Relaxed structures: amorphous SiO2/HfO2 with an oxide layer of 75% Sc and 25% Ce

Each slab has the added oxide between SiO2 below and HfO2 above. Learned potentials melted, quenched and relaxed it. DFT then relaxed only its middle, for up to 12 steps.

A slab (Ce2Hf24O109Sc6Si24), relaxed in r2SCAN:
165
Lattice="10.5 0 0 0 10.5 0 0 0 29" pbc="T T F"
O 8.393 4.509 5.403
O 8.244 7.063 5.393
O 7.973 9.884 5.478
O 0.347 5.81 5.614
O 7.394 2.097 5.745
O 5.726 4.216 5.878
O 3.001 4.612 5.907
Si 9.213 5.822 5.929
O 9.852 1.128 6.081
Si 7.237 3.66 6.182
Si 8.273 8.459 6.235
Si 8.248 0.815 6.254
O 0.649 3.451 6.325
Si 1.443 4.853 6.418
O 4.195 2.248 6.514
Si 4.308 3.884 6.601
O 9.821 8.393 6.671
Si 0.405 1.994 6.962
O 1.873 1.411 7.212
O 1.326 9.439 7.481
Si 3.43 1.327 7.602
O 9.158 5.789 7.556
O 7.431 8.527 7.65
O 3.8 10.243 7.706
O 7.784 0.582 7.808
O 7.485 3.846 7.795
O 1.698 5.361 7.948
Si 0.031 8.687 8.074
O 4.382 4.26 8.205
O 3.086 7.684 8.269
Si 2.68 9.255 8.329
O 10.147 2.132 8.357
Si 8.338 4.94 8.653
Si 7.905 9.722 8.688
Si 1.965 6.646 8.887
O 0.535 7.417 8.944
O 9.495 9.501 9.018
O 3.798 1.893 9.074
O 7.501 6.005 9.525
Si 4.374 3.338 9.559
Si 10.295 2.886 9.799
O 9.193 4.09 9.754
O 2.357 9.714 9.851
O 1.213 3.621 9.984
O 7.019 9.608 9.989
O 5.884 3.229 10.099
O 2.238 6.091 10.372
O 3.578 3.975 10.838
O 4.71 9.713 10.926
Si 2.071 4.584 10.953
O 10.23 1.895 11.111
Si 7.287 6.352 11.087
O 7.792 2.004 11.215
O 6.011 7.372 11.194
Si 6.124 9.029 11.212
Si 3.193 10.165 11.163
Si 6.746 3.237 11.45
O 2.952 1.172 11.626
O 9.194 10.031 11.572
O 8.492 7.268 11.704
O 7.089 4.853 11.807
Si 9.007 1.115 11.877
O 0.328 8.097 12.304
Si 9.268 8.571 12.335
O 1.413 4.667 12.431
O 2.698 9.306 12.453
O 6.788 9.464 12.608
O 5.985 2.718 12.78
Si 1.392 8.837 13.267
Sc 2.163 1.321 13.397
O 8.732 1.211 13.491
O 0.688 10.266 13.745
Sc 6.597 1.03 13.924
Si 0.834 4.34 13.938
O 8.927 8.819 13.916
O 0.904 2.723 14.148
O 3.557 2.704 14.188
O 5.178 10.126 14.335
Ce 5.091 4.11 14.364
O 9.87 4.892 14.373
O 1.964 7.982 14.474
Sc 6.904 8.685 14.557
O 4.639 6.242 14.935
O 1.945 4.892 15.023
Hf 9.597 10.441 15.125
O 7.53 6.92 15.173
O 2.499 0.611 15.363
O 6.29 2.291 15.362
Sc 2.752 6.642 15.64
O 7.604 10.329 15.595
O 6.793 4.663 15.813
Hf 3.99 9.907 15.844
Hf 8.695 5.48 15.928
Ce 2.406 2.742 16.171
O 10.151 1.412 16.536
O 4.413 3.701 16.576
Sc 5.866 6.509 16.631
O 5.694 8.615 16.55
O 10.193 9.144 16.57
O 10.426 5.998 17.047
O 2.812 8.685 16.955
O 4.785 0.716 17.135
Hf 6.339 3.1 17.189
O 3.727 6.399 17.382
O 7.918 6.597 17.635
O 8.451 3.874 17.654
Sc 1.232 10.095 17.738
Hf 6.571 10.071 17.787
O 2.243 1.463 17.9
O 2.261 4.157 17.923
O 7.367 1.482 18.025
Hf 9.348 1.931 18.244
O 6.023 4.934 18.212
Hf 9.552 7.918 18.156
O 8.103 9.21 18.441
Hf 0.647 4.998 18.671
Hf 3.991 4.88 18.784
O 0.901 8.295 18.792
Hf 3.043 7.897 18.93
Hf 3.869 0.983 18.984
O 10.268 0.296 19.052
O 4.818 2.899 19.179
O 0.072 3.142 19.336
Hf 7.678 5.444 19.334
O 2.704 9.907 19.255
O 1.993 6.242 19.546
O 9.684 6.176 19.521
O 4.73 6.696 19.468
O 5.372 10.079 19.454
O 7.188 7.04 20.434
O 9.352 8.386 20.611
O 8.635 4.202 20.729
O 3.676 4.734 20.91
O 6.307 1.353 21.018
O 9.014 1.457 21.047
O 6.204 4.8 21.028
O 3.744 8.204 21.034
Hf 10.101 10.264 20.984
O 3.694 1.355 21.069
Hf 0.253 6.823 21.235
O 0.922 4.827 21.252
Hf 5.184 3.081 21.405
Hf 5.29 6.614 21.435
Hf 10.352 3.025 21.512
O 0.994 1.168 21.577
Hf 5.091 10.294 21.748
O 1.016 8.772 21.782
Hf 7.865 8.036 22.107
O 5.889 8.563 22.237
Hf 7.776 4.728 22.43
O 9.169 6.46 22.443
O 8.604 9.935 22.546
Hf 7.644 1.414 22.583
Hf 2.47 4.83 22.555
Hf 2.569 1.55 22.716
Hf 2.71 8.177 22.692
O 3.817 3.151 22.945
O 6.538 3.167 22.913
O 6.739 6.402 22.933
O 3.895 6.442 22.954
O 1.44 6.586 22.996
O 9.013 3.084 23.065
O 1.339 3.16 23.117
O 3.271 10.132 23.14
O 6.028 0.471 23.323

A slab (Ce2Hf24O109Sc6Si24), relaxed in r2SCAN:
165
Lattice="10.5 0 0 0 10.5 0 0 0 29" pbc="T T F"
O 4.413 2.258 5.325
O 3.94 5.146 5.375
O 2.058 3.404 5.514
O 4.41 7.723 5.629
O 5.436 10.142 5.716
O 2.868 0.084 5.786
O 1.858 6.798 5.784
O 9.622 7.086 5.833
Si 3.628 3.621 5.859
O 0.536 1.276 6.022
O 7.02 7.79 5.991
Si 4.308 0.776 6.074
Si 3.434 6.524 6.111
O 0.703 9.109 6.203
Si 5.616 8.594 6.28
Si 0.883 2.815 6.443
O 10.113 3.799 6.355
O 7.891 5.193 6.464
Si 0.564 7.515 6.461
Si 1.424 10.497 6.522
Si 8.194 6.815 6.585
Si 8.693 3.921 7.128
O 8.135 2.381 7.176
O 3.928 3.719 7.448
O 4.317 1.161 7.665
O 3.536 6.479 7.721
O 5.439 8.671 7.897
O 1.507 2.741 7.959
O 1.609 0.13 8.144
O 0.491 7.145 8.057
O 6.822 0.281 8.193
O 8.406 7.182 8.165
Si 4.563 2.6 8.402
Si 7.302 1.797 8.46
O 6.127 2.892 8.5
O 8.848 4.271 8.689
Si 1.221 1.483 8.946
Si 6.03 9.64 9.047
Si 9.74 7.282 9.104
Si 3.53 6.204 9.335
O 10.211 1.151 9.411
O 2.494 4.941 9.732
O 4.101 2.788 9.913
O 4.96 5.788 9.924
O 4.663 9.903 9.914
O 7.897 1.896 9.955
O 9.598 8.574 10.042
O 3.079 7.654 10.055
O 9.865 6.028 10.152
O 7.121 9.305 10.17
O 1.81 2.136 10.328
Si 9.03 4.654 10.252
Si 2.754 3.499 10.452
Si 9.385 1.917 10.557
O 9.941 3.419 10.847
Si 3.975 8.759 10.864
Si 8.253 8.51 10.993
O 7.729 4.525 11.229
O 7.702 7.089 11.36
Sc 6.089 5.989 11.523
O 5.153 7.919 11.605
O 9.215 1.246 12.007
O 2.883 3.748 12.04
O 3.438 9.582 12.186
O 8.661 9.245 12.381
O 5.519 4.101 12.608
O 0.77 10.232 12.657
Si 9.695 10.394 12.811
Sc 7.543 3.474 13.061
Si 4.043 3.65 13.161
Sc 2.486 0.411 13.372
Ce 5.363 8.812 13.65
O 5.762 6.666 13.672
O 3.96 2.113 13.76
O 6.258 0.177 14.072
O 8.114 5.022 14.095
O 9.519 2.837 14.232
O 9.346 0.211 14.378
O 3.671 4.681 14.361
O 0.876 5.812 14.454
O 1.214 1.397 14.83
O 6.396 3.061 14.78
Hf 9.914 4.713 14.934
Si 10.081 1.502 14.982
O 3.611 10.291 14.994
Hf 5.39 1.458 15.249
Ce 5.928 5.349 15.28
Hf 2.424 5.594 15.755
O 5.319 8.477 15.808
O 2.735 7.53 15.87
O 7.549 7.039 16.111
O 1.06 3.768 16.152
O 9.833 1.581 16.583
Hf 1.999 1.931 16.69
Hf 3.535 9.094 16.665
O 4.244 5.172 16.775
O 4.001 1.856 16.927
O 9.428 5.208 16.856
O 6.647 1.259 16.99
Si 8.086 6.071 17.294
Sc 6.681 8.525 17.332
O 1.88 10.464 17.277
O 6.913 4.95 17.355
O 1.549 5.71 17.648
O 8.432 9.638 17.825
Hf 8.395 1.093 17.928
O 5.053 9.837 18.002
Hf 0.233 4.16 18.207
O 5.473 7.225 18.279
O 1.371 2.542 18.446
O 8.42 7.058 18.51
Sc 5.108 5.256 18.625
Hf 5.053 1.304 18.685
O 8.899 3.1 18.682
O 2.862 8.508 18.771
O 5.561 3.232 18.966
Hf 1.522 10.151 19.207
Hf 1.699 6.823 19.271
O 0.38 8.404 19.354
O 6.987 1.196 19.607
Hf 8.799 8.686 19.611
O 10.117 0.29 19.7
Sc 4.928 8.426 19.692
O 3.383 0.529 19.764
O 0.12 5.469 19.755
O 3.429 5.925 19.815
O 6.846 8.917 19.823
Hf 7.387 3.344 19.891
O 6.846 5.244 19.934
O 1.599 1.937 21.434
O 5.1 1.935 21.431
O 8.601 1.935 21.431
O 1.599 7.188 21.441
O 5.099 7.186 21.436
O 8.604 7.184 21.439
O 1.602 4.662 21.634
O 5.1 4.661 21.632
O 8.603 4.66 21.631
O 1.602 9.91 21.631
O 5.102 9.909 21.628
O 8.605 9.908 21.631
Hf 3.352 0.524 21.916
Hf 6.854 0.522 21.916
Hf 10.353 0.524 21.918
Hf 3.351 5.776 21.924
Hf 6.853 5.773 21.922
Hf 10.352 5.776 21.925
Hf 1.601 3.188 23.02
Hf 5.101 3.186 23.017
Hf 8.602 3.186 23.017
Hf 1.602 8.44 23.024
Hf 5.102 8.439 23.02
Hf 8.604 8.438 23.022
O 3.354 1.893 23.387
O 6.852 1.894 23.385
O 10.349 1.892 23.39
O 3.35 4.334 23.447
O 6.852 4.334 23.445
O 10.352 4.333 23.447
O 3.357 7.144 23.396
O 6.849 7.145 23.391
O 10.35 7.143 23.399
O 3.351 9.586 23.444
O 6.853 9.586 23.443
O 10.354 9.585 23.447

A slab (Ce2Hf24O109Sc6Si24), relaxed in r2SCAN:
165
Lattice="10.5 0 0 0 10.5 0 0 0 29" pbc="T T F"
O 0.461 9.756 5.215
O 0.655 1.933 5.32
O 9.621 7.134 5.41
O 3.019 0.403 5.647
O 9.746 4.379 5.714
Si 1.363 0.512 5.824
Si 9.87 8.713 5.908
O 8.379 9.39 5.898
Si 10.28 2.947 6.305
O 5.738 10.232 6.327
Si 9.252 5.818 6.357
Si 4.124 10.233 6.705
O 8.962 2.128 6.843
O 7.651 5.815 6.763
O 4.944 6.432 6.841
O 3.642 8.702 6.765
Si 7.14 9.61 6.955
O 2.16 6.698 7.304
O 1.25 0.537 7.44
O 0.056 8.493 7.361
Si 3.674 7.267 7.476
O 0.745 3.134 7.62
Si 6.43 6.566 7.555
O 6.796 8.162 7.619
O 10.139 5.967 7.714
Si 0.728 7.141 7.956
O 7.773 0.113 8.068
O 4.055 0.388 8.198
Si 8.644 1.46 8.294
Si 0.999 1.764 8.477
O 10.07 1.275 9.101
O 6.143 5.999 9.077
O 3.961 7.389 9.071
O 7.842 2.374 9.395
O 2.214 1.877 9.495
Si 3.371 0.722 9.637
O 0.872 7.081 9.551
Si 5.286 7.091 9.988
O 2.633 9.944 10.321
O 6.167 8.43 10.368
O 4.49 1.371 10.565
O 7.82 0.139 10.735
Si 7.87 1.79 10.917
Sc 0.193 6.647 11.297
O 4.758 6.511 11.385
O 0.348 8.763 11.425
Si 6.852 9.456 11.428
Si 1.867 9.38 11.644
O 9.261 1.917 11.758
O 6.596 2.235 11.79
O 8.927 5.891 11.834
Si 5.225 1.349 12.012
O 1.097 4.867 12.023
O 2.769 8.136 12.189
Sc 9.579 10.148 12.214
O 5.697 10.286 12.211
O 8.006 8.879 12.369
O 1.451 0.082 12.658
Si 3.95 7.107 12.656
Sc 10.484 3.176 12.857
O 4.337 1.883 13.2
Si 8.406 5.558 13.313
O 3.282 5.811 13.356
Si 1.785 5.24 13.47
O 6.869 5.007 13.553
O 4.946 7.823 13.692
O 0.857 6.573 13.858
O 9.395 4.425 13.973
O 8.26 6.99 14.148
O 9.903 9.471 14.094
O 10.475 1.812 14.285
O 1.612 3.874 14.321
Sc 1.182 0.101 14.701
Si 8.964 8.368 14.825
O 3.255 0.104 15.042
O 4.814 3.92 15.028
Si 6.286 4.519 15.001
Hf 6.249 7.661 15.153
Ce 3.777 2.112 15.295
Si 0.945 7.222 15.393
O 1.715 8.645 15.36
O 7.648 9.035 15.428
O 7.34 3.427 15.602
O 9.926 7.568 15.857
O 6.248 5.831 15.962
Ce 10.464 3.129 16.091
O 5.769 1.326 16.284
O 1.595 1.592 16.299
O 1.69 6.121 16.254
Sc 3.443 9.027 16.406
O 8.673 1.463 16.479
Si 7.182 2.098 16.506
O 5.13 8.083 16.64
O 10.453 4.692 17.79
O 3.607 10.356 17.948
O 2.964 7.879 17.998
O 3.652 2.361 18.105
O 7.017 2.405 18.12
O 3.745 5.258 18.14
O 0.162 10.225 18.12
O 0.08 2.225 18.214
O 7.228 5.004 18.189
O 7.269 7.523 18.154
Hf 1.841 6.201 18.307
Hf 5.611 6.181 18.284
O 0.119 7.317 18.346
O 7.127 10.387 18.286
Hf 8.957 0.81 18.543
Hf 5.343 0.948 18.532
Hf 1.845 1.007 18.457
Sc 8.881 6.226 18.561
Hf 3.673 3.729 19.628
Hf 0.095 3.624 19.701
Hf 7.177 3.692 19.74
O 1.819 4.71 19.742
Hf 0.16 8.772 19.697
Hf 3.537 8.827 19.701
Hf 7.128 8.826 19.663
O 5.437 4.762 19.892
O 5.299 7.432 19.934
O 1.906 10.013 19.893
O 5.272 9.961 19.89
O 8.946 4.735 20.014
O 8.924 9.899 19.964
O 1.867 2.205 20.096
O 5.375 2.214 20.117
O 8.831 2.164 20.097
O 1.92 7.414 20.187
O 8.836 7.453 20.194
O 0.116 3.33 21.804
O 3.613 3.331 21.801
O 7.115 3.332 21.802
O 0.118 8.583 21.797
O 3.616 8.582 21.799
O 7.119 8.583 21.798
O 0.115 0.803 21.998
O 3.615 0.804 21.994
O 7.117 0.806 21.996
O 0.113 6.055 21.998
O 3.616 6.055 21.997
O 7.114 6.054 21.996
Hf 1.865 1.918 22.286
Hf 5.366 1.919 22.283
Hf 8.867 1.92 22.287
Hf 1.865 7.168 22.282
Hf 5.365 7.17 22.283
Hf 8.863 7.168 22.284
Hf 0.114 4.582 23.388
Hf 3.615 4.582 23.386
Hf 7.113 4.582 23.386
Hf 0.115 9.83 23.385
Hf 3.615 9.832 23.384
Hf 7.116 9.833 23.384
O 1.866 0.478 23.811
O 5.365 0.478 23.808
O 8.865 0.479 23.813
O 1.865 3.287 23.758
O 5.364 3.286 23.756
O 8.866 3.288 23.759
O 1.865 5.728 23.809
O 5.365 5.728 23.811
O 8.861 5.728 23.812
O 1.865 8.537 23.753
O 5.367 8.538 23.754
O 8.866 8.537 23.755

A slab (Ce2Hf24O109Sc6Si24), relaxed in r2SCAN:
165
Lattice="10.5 0 0 0 10.5 0 0 0 29" pbc="T T F"
O 3.448 8.718 5.184
O 0.634 7.739 5.338
O 6.03 9.548 5.314
O 8.596 8.468 5.672
O 4.009 0.845 5.78
O 7.993 0.663 5.945
Si 2.166 7.961 5.91
Si 4.506 9.771 5.895
O 9.42 3.087 6.064
O 2.666 6.396 6.136
Si 7.485 9.611 6.086
O 3.148 3.468 6.247
O 9.349 5.873 6.155
Si 9.773 7.464 6.228
O 10.472 0.589 6.33
Si 9.185 1.55 6.623
Si 3.411 1.947 6.843
Si 2.521 4.906 6.844
Si 9.834 4.478 6.869
O 0.948 4.583 7.018
O 1.863 9.152 7.024
Si 1.078 0.036 7.385
O 2.069 1.305 7.501
O 4.611 9.432 7.493
O 7.209 9.273 7.649
O 10.144 7.732 7.805
O 4.399 2.02 8.14
O 8.902 1.745 8.223
O 3.348 5.159 8.201
O 9.188 4.302 8.357
Si 5.838 8.989 8.447
O 0.243 10.16 8.725
O 5.655 7.423 8.836
Si 0.122 8.553 9.13
Si 9.197 2.979 9.304
Si 4.046 1.757 9.698
Si 3.378 4.703 9.755
O 1.543 8.166 9.801
O 5.705 9.788 9.857
O 3.147 0.467 10.069
O 0.11 3.276 10.127
O 9.403 8.124 10.117
O 3.316 3.139 10.173
O 4.842 5.23 10.234
Si 5.728 6.61 10.258
O 1.97 5.289 10.365
O 7.325 6.279 10.424
O 5.463 1.65 10.459
O 8.074 2.877 10.459
Ce 3.319 8.947 10.771
Si 8.752 6.882 10.939
Si 0.605 4.602 10.952
O 9.871 5.683 11.091
Si 6.168 0.359 11.236
O 4.924 7.5 11.336
O 7.652 10.138 11.418
Si 7.897 2.729 12.077
O 8.322 7.647 12.306
O 5.06 10.188 12.254
O 6.658 1.688 12.438
O 1.089 4.126 12.448
Si 8.387 9.266 12.574
O 7.215 4.093 12.736
O 9.237 2.273 12.791
O 2.948 8.995 12.918
O 9.92 9.642 12.957
Sc 5.416 3.267 13.257
O 3.756 4.606 13.294
Si 2.152 4.595 13.604
Si 4.278 9.649 13.573
O 7.676 9.477 14.031
O 1.844 6.082 14.202
Sc 10.368 2.596 14.322
O 3.921 0.527 14.419
O 5.043 8.486 14.395
O 1.232 1.026 14.492
O 9.651 4.39 14.732
Sc 7.755 4.918 14.694
Sc 3.984 6.515 14.701
O 1.765 3.522 14.772
O 8.574 6.781 14.939
O 5.988 3.539 15.017
Ce 10.02 9.858 15.08
O 5.955 6.193 15.174
Si 2.589 0.798 15.337
Hf 7.01 8.066 15.339
Sc 10.487 6.138 15.356
O 9.42 1.367 15.87
O 2.206 9.903 16.06
O 3.714 4.945 16.155
O 0.614 7.953 16.157
O 3.296 7.572 16.359
O 8.609 9.002 16.43
O 2.971 1.854 16.521
Hf 5.683 4.609 16.748
Hf 2.161 3.874 16.798
O 7.713 4.663 16.78
Si 1.995 8.474 16.754
O 0.642 5.167 16.984
O 6.154 8.507 17.067
O 0.359 2.795 17.828
Hf 9.394 1.302 17.897
O 0.071 10.09 17.922
O 5.514 3.037 18.007
O 9.162 6.642 18.023
Hf 4.493 8.119 17.994
O 5.382 6.243 18.069
Hf 9.38 4.675 18.249
O 4.743 10.174 18.316
Sc 4.041 1.594 18.427
Hf 9.092 8.525 18.444
O 2.325 8.65 18.358
O 7.966 0.017 18.669
O 8.311 2.768 18.668
O 2.84 3.491 18.653
O 2.507 1.061 19.6
Hf 1.208 9.984 19.624
Hf 6.325 9.954 19.606
Hf 1.262 2.845 19.7
Hf 6.614 3.2 19.706
O 7.822 4.943 19.653
Hf 6.536 6.412 19.733
O 7.559 8.2 19.701
O 10.451 1.194 20.021
O 0.006 4.44 19.967
O 5.079 8.168 20.005
O 5.546 1.353 20.085
O 10.377 8.516 20.058
O 5.354 4.722 20.214
O 1.175 2.989 21.769
O 6.425 2.979 21.77
O 1.177 6.478 21.764
O 6.427 6.481 21.767
O 1.177 9.981 21.768
O 6.428 9.975 21.769
O 3.9 2.979 21.963
O 9.148 2.984 21.96
O 3.902 6.479 21.96
O 9.151 6.481 21.957
O 3.901 9.978 21.96
O 9.153 9.984 21.963
Hf 10.268 8.23 22.248
Hf 5.016 1.228 22.254
Hf 10.265 1.234 22.253
Hf 5.017 4.73 22.253
Hf 10.268 4.733 22.25
Hf 5.02 8.228 22.253
Hf 2.432 6.478 23.349
Hf 2.431 2.98 23.352
Hf 7.682 2.981 23.353
Hf 7.685 6.479 23.35
Hf 2.433 9.977 23.351
Hf 7.683 9.979 23.352
O 1.139 1.236 23.722
O 6.388 1.229 23.723
O 1.14 4.736 23.726
O 6.391 4.733 23.723
O 1.141 8.23 23.72
O 6.392 8.23 23.727
O 3.579 1.227 23.776
O 8.829 1.232 23.778
O 3.582 4.729 23.777
O 8.832 4.731 23.776
O 3.581 8.228 23.777
O 8.833 8.229 23.773

A slab (Ce2Hf24O109Sc6Si24), relaxed in r2SCAN:
165
Lattice="10.5 0 0 0 10.5 0 0 0 29" pbc="T T F"
O 6.463 9.793 5.314
O 0.962 0.732 5.368
O 8.982 10.395 5.375
O 3.79 0.089 5.596
O 9.45 2.54 5.616
O 8.366 7.775 5.552
O 7.145 3.904 5.695
O 9.337 5.275 5.925
Si 7.912 9.303 5.893
Si 9.97 1.032 5.976
O 4.889 5.607 5.998
O 4.597 8.189 6.043
Si 2.286 0.317 6.232
O 4.737 3.018 6.238
Si 5.062 9.721 6.152
Si 8.681 3.822 6.263
Si 5.747 4.28 6.43
Si 9.066 6.73 6.607
Si 4.341 6.861 6.903
O 0.046 7.358 6.937
O 1.889 9.407 6.944
O 2.49 1.681 7.106
O 2.732 6.909 7.249
Si 3.699 2.698 7.428
Si 1.471 7.931 7.501
O 7.829 9.237 7.527
O 9.979 0.842 7.591
O 5.452 10.163 7.691
O 8.748 3.639 7.883
O 8.011 6.479 7.867
O 3.157 4.156 7.968
O 6.177 4.528 7.981
O 5.326 6.929 8.213
O 4.516 2.015 8.647
O 0.675 4.201 8.607
Si 6.609 5.971 8.588
Si 6.807 9.943 8.582
O 7.62 0.8 9.002
Si 9.256 0.862 9.035
Si 9.723 3.732 9.13
O 1.122 8.25 9.076
Si 2.208 4.253 9.25
O 9.708 2.244 9.844
O 6.619 9.004 9.914
O 9.798 10.12 9.87
O 9.12 4.807 10.134
O 2.655 5.533 10.137
Si 4.149 2.308 10.243
O 2.64 2.985 10.169
O 6.645 6.243 10.156
Si 0.67 9.296 10.253
O 1.877 10.392 10.295
O 8.775 7.524 10.406
Si 7.186 7.698 10.688
O 5.377 3.144 10.912
Si 9.474 6.167 10.944
O 0.503 6.494 10.862
O 3.903 1.1 11.277
Si 1.839 5.881 11.5
Si 2.657 0.143 11.706
O 0.411 8.881 11.793
O 3.464 9.299 12.158
O 7.693 2.565 12.288
Si 6.224 3.303 12.319
O 1.312 4.588 12.299
O 6.995 7.535 12.288
O 8.938 5.759 12.423
O 6.432 4.91 12.548
O 2.525 6.884 12.547
Ce 9.757 2.001 12.673
O 1.548 0.617 12.833
Si 7.426 6.084 12.961
Si 3.328 8.127 13.274
O 5.323 2.853 13.58
Sc 0.517 9.256 13.711
O 4.68 7.492 13.795
O 10.157 3.336 14.041
O 9.32 0.391 14.097
O 0.053 7.129 14.074
Hf 0.678 5.118 14.188
O 2.419 8.888 14.446
O 7.58 6.246 14.552
O 2.389 4.69 14.951
Ce 4.171 3.648 15.221
Sc 5.836 7.381 15.338
O 7.619 8.594 15.373
Hf 9.192 7.149 15.553
O 10.113 9.018 15.818
O 4.178 1.593 15.934
O 5.308 5.403 15.942
Hf 8.48 10.246 15.85
O 10.187 5.396 15.955
Sc 3.326 10.258 16.03
O 4.85 8.977 16.087
O 1.658 0.048 17.408
O 6.893 10.49 17.37
O 9.452 0.296 17.597
O 1.522 3.606 17.645
O 6.594 7.208 17.577
O 9.276 7.162 17.619
O 4.44 3.634 17.708
O 1.3 7.084 17.741
O 9.455 3.539 17.792
O 4.184 0.026 17.924
Sc 5.252 1.721 17.916
O 4.093 7.159 17.884
Hf 0.26 5.274 17.975
Hf 5.306 5.541 17.975
Sc 0.306 8.876 17.956
Sc 0.3 1.94 18.069
Hf 5.407 8.86 18.087
O 6.966 2.037 18.953
O 6.986 5.199 19.047
Hf 8.105 0.159 19.17
Hf 2.86 3.588 19.229
Hf 8.047 7.168 19.187
Hf 2.724 0.098 19.317
Hf 8.206 3.576 19.299
Hf 2.661 7.121 19.296
O 1.666 1.845 19.5
O 1.679 5.295 19.508
O 1.626 8.911 19.508
O 6.928 8.93 19.47
O 9.414 8.914 19.587
O 9.434 1.809 19.739
O 4.192 1.879 19.679
O 4.182 5.321 19.71
O 9.459 5.444 19.661
O 4.161 8.857 19.764
O 3.026 0.12 21.373
O 8.279 0.126 21.359
O 3.026 3.61 21.38
O 8.279 3.622 21.359
O 3.029 7.108 21.372
O 8.281 7.12 21.356
O 0.304 0.122 21.568
O 5.549 0.122 21.556
O 0.304 3.62 21.571
O 5.551 3.62 21.562
O 0.307 7.122 21.563
O 5.553 7.118 21.552
Hf 9.69 5.372 21.847
Hf 4.436 8.868 21.85
Hf 9.691 8.872 21.848
Hf 4.431 1.87 21.858
Hf 9.688 1.872 21.851
Hf 4.434 5.368 21.857
Hf 7.02 0.122 22.941
Hf 7.023 3.622 22.944
Hf 7.022 7.121 22.939
Hf 1.771 0.118 22.959
Hf 1.769 3.617 22.964
Hf 1.771 7.117 22.957
O 3.062 1.862 23.337
O 8.31 1.875 23.316
O 3.062 5.366 23.332
O 8.311 5.376 23.311
O 3.063 8.863 23.32
O 8.31 8.872 23.308
O 0.619 1.869 23.388
O 5.871 1.872 23.378
O 0.619 5.372 23.384
O 5.871 5.375 23.378
O 0.62 8.87 23.385
O 5.871 8.872 23.371
